Sr2Hg3Al (P-6m2)

Sr2Hg3Al was modelled from Sr2Zn3Al (P-6m2; itself a constructed crystal) by replacing Zn by Hg.

How was it computed?
Structure relaxed by r2SCAN in the program VASP. Also run on that structure: the hybrid HSE06 (VASP). Relaxed separately: PBEsol (GPAW) and the machine-learned potential PET-MAD-S 1.6.

Computing times, on virtual CPUs of a shared Intel Xeon server
Method | k-points | One run
r2SCAN (VASP) | 10×10×5 | not given
PBEsol (GPAW) | 10×10×5 | 1.9 min on 2 CPUs
HSE06 (VASP) | 8×8×4 | not given
PET-MAD-S 1.6 | n/a | under 1 s on 1 CPU
One run is the wall time to compute the 6-atom cell from scratch, at fixed geometry with those k-points, plus any analysis of its bands, orbitals and charges, which differs between methods. HSE06 (VASP) takes its exact exchange from every second k-point along each axis.

A machine-learned potential finds that this structure, once disturbed, distorts and gains at least 26 meV per atom. HSE06 tends to make a metal's bands too wide and its moments too large, so a GGA is often nearer to measurement. The density of states is a broadened average over interpolated bands, and can be 20% or more from the value at the Fermi level itself.

Where are the atoms?
The crystal is hexagonal (P-6m2). Its primitive cell in fractional coordinates:
a, b, c = 4.922, 4.922, 8.015 Å; α, β, γ = 90°, 90°, 120°
Al 0.6667 0.3333 0.5
Hg 0.3333 0.6667 0
Hg 0.3333 0.6667 0.5
Hg 0.6667 0.3333 0
Sr 0 0 0.25
Sr 0 0 0.75

What does the calculation predict?
Method | Formation energy (eV/atom) | Volume per atom (Å³) | Bulk modulus (GPa) | Density of states within 0.4 eV of E_F (states/eV per atom)
r2SCAN | −0.474 | 28.02 | n/a | 0.51
HSE06 | n/a | n/a | n/a | 0.42
PBEsol | −0.469 | 26.87 | n/a | 0.53
PET-MAD-S 1.6 | −0.461 | 27.94 | 36 | n/a

It has no band gap in r2SCAN. It has none in HSE06 either.

What is known of its stability?
At 0 K, PET-MAD-S 1.6 finds it unstable, with imaginary vibration in a supercell of 48 atoms (down to 32i cm⁻¹).